Relaxed point defects in Ge2TeSe7Li8 (Pmn21)

Each is one defect in a periodic cell, named by the atoms that it adds and removes. Nearby atoms may have rearranged, and its site needn't be the most stable one. Unless it was free, the lattice is the bulk crystal's, which may come from another functional.

One Li vacancy (Ge16Li63Se56Te8, charge -1), relaxed in r2SCAN+rVV10:
143
Lattice="0 0 16.2689 -16.5804 0 0 -8.2902 -12.311 8.1345" pbc="T T T"
Li -5.82 -1.59 2.137
Li -14.123 -1.593 2.172
Li -10.743 -1.592 2.164
Li -2.464 -1.594 2.167
Te -16.58 -0.27 2.176
Te -8.283 -0.278 2.182
Se -18.714 -3.413 3.947
Se -6.147 -3.41 3.902
Ge -12.428 -4.653 3.99
Ge -4.144 -4.668 3.961
Se -14.441 -3.402 3.963
Se -10.426 -3.392 3.959
Li -18.895 -7.674 5.777
Li -14.253 -7.663 5.793
Li -10.609 -7.661 5.785
Li -5.982 -7.667 5.778
Li -6.117 -1.651 5.757
Li -2.224 -1.65 5.787
Li -14.39 -1.629 5.792
Li -10.464 -1.625 5.813
Se -16.578 -6.428 6.043
Se -8.296 -6.439 6.007
Se -12.43 -5.872 6.018
Se -4.149 -5.892 5.986
Se -16.599 -0.341 6.1
Se -8.284 -0.32 6.118
Li -18.426 -4.659 6.233
Li -14.74 -4.647 6.245
Li -6.48 -4.637 6.199
Li -10.105 -4.635 6.251
Se -18.592 -8.913 8.039
Se -14.573 -8.92 8.036
Se -10.296 -8.903 8.034
Se -6.287 -8.91 8.028
Ge -8.289 -7.641 8.05
Se -6.231 -2.881 7.965
Ge -16.58 -7.664 8.066
Se -14.583 -2.853 8.059
Se -10.26 -2.852 8.05
Se -2.032 -2.882 8.051
Ge -16.614 -1.613 8.126
Ge -8.202 -1.619 8.146
Li -22.937 -10.681 9.844
Li -10.213 -10.679 9.839
Li -14.744 -4.653 9.847
Li -10.106 -4.624 9.842
Li -6.397 -4.537 9.831
Li -18.5 -10.692 9.851
Li -14.652 -10.688 9.854
Li -18.429 -4.654 9.877
Se -20.723 -11.977 10.132
Se -12.427 -11.964 10.115
Se -16.575 -6.432 10.087
Se -8.265 -6.391 10.056
Se -12.428 -5.895 10.109
Se -4.132 -5.917 10.135
Li -18.884 -7.666 10.33
Li -14.267 -7.666 10.313
Li -10.561 -7.648 10.313
Li -5.989 -7.64 10.31
Li -14.15 -1.589 10.315
Li -10.725 -1.565 10.266
Li -2.731 -1.642 10.293
Te -16.649 -0.326 10.344
Te -8.266 -0.339 10.355
Se -22.734 -9.461 12.12
Se -18.705 -9.473 12.128
Se -14.434 -9.456 12.123
Se -10.408 -9.461 12.12
Ge -12.437 -4.653 12.127
Se -18.755 -3.405 12.1
Se -14.457 -3.414 12.1
Se -10.443 -3.384 12.089
Se -6.185 -3.448 12.1
Ge -20.723 -10.723 12.163
Ge -12.424 -10.724 12.155
Ge -4.193 -4.665 12.157
Li -6.085 -1.599 13.779
Li -18.902 -7.679 13.935
Li -14.264 -7.677 13.945
Li -10.606 -7.664 13.918
Li -5.969 -7.667 13.935
Li -14.38 -1.627 13.912
Li -10.492 -1.608 13.903
Li -2.228 -1.622 13.896
Se -16.583 -6.435 14.176
Se -8.288 -6.43 14.161
Se -12.435 -5.883 14.153
Se -4.133 -5.911 14.184
Se -16.586 -0.326 14.219
Se -8.292 -0.303 14.216
Te -12.444 -12.068 14.343
Li -6.443 -4.642 14.34
Te -20.73 -12.058 14.357
Li -23.189 -10.734 14.363
Li -18.259 -10.74 14.386
Li -14.888 -10.738 14.378
Li -10 -10.727 14.382
Li -18.431 -4.653 14.355
Li -14.748 -4.656 14.375
Li -10.115 -4.637 14.355
Se -6.254 -2.819 16.142
Se -18.589 -8.938 16.175
Se -14.581 -8.941 16.182
Se -10.316 -8.908 16.168
Se -6.31 -8.945 16.169
Ge -16.582 -7.683 16.195
Ge -8.304 -7.665 16.181
Se -14.574 -2.853 16.189
Se -2.017 -2.851 16.181
Se -10.288 -2.841 16.176
Ge -16.588 -1.591 16.237
Ge -8.272 -1.576 16.224
Li -6.437 -4.642 17.919
Li -18.458 -10.763 17.977
Li -14.681 -10.754 18.025
Li -23.003 -10.725 17.996
Li -10.232 -10.683 17.993
Li -18.406 -4.661 17.965
Li -14.751 -4.658 17.984
Li -10.112 -4.639 17.976
Se -12.442 -11.885 18.216
Se -16.58 -6.439 18.211
Se -8.28 -6.414 18.193
Se -12.429 -5.888 18.236
Se -4.135 -5.91 18.209
Se -20.753 -11.976 18.256
Li -18.886 -7.691 18.439
Li -14.267 -7.681 18.438
Li -5.989 -7.675 18.43
Li -10.584 -7.664 18.451
Ge -12.403 -10.696 20.235
Se -22.747 -9.463 20.25
Se -18.712 -9.478 20.25
Ge -20.734 -10.724 20.28
Se -14.421 -9.424 20.263
Se -10.381 -9.429 20.266
Te -20.735 -12.043 22.491
Te -12.434 -12.03 22.453
Li -23.187 -10.712 22.503
Li -18.277 -10.714 22.507
Li -14.867 -10.709 22.476
Li -9.995 -10.707 22.495
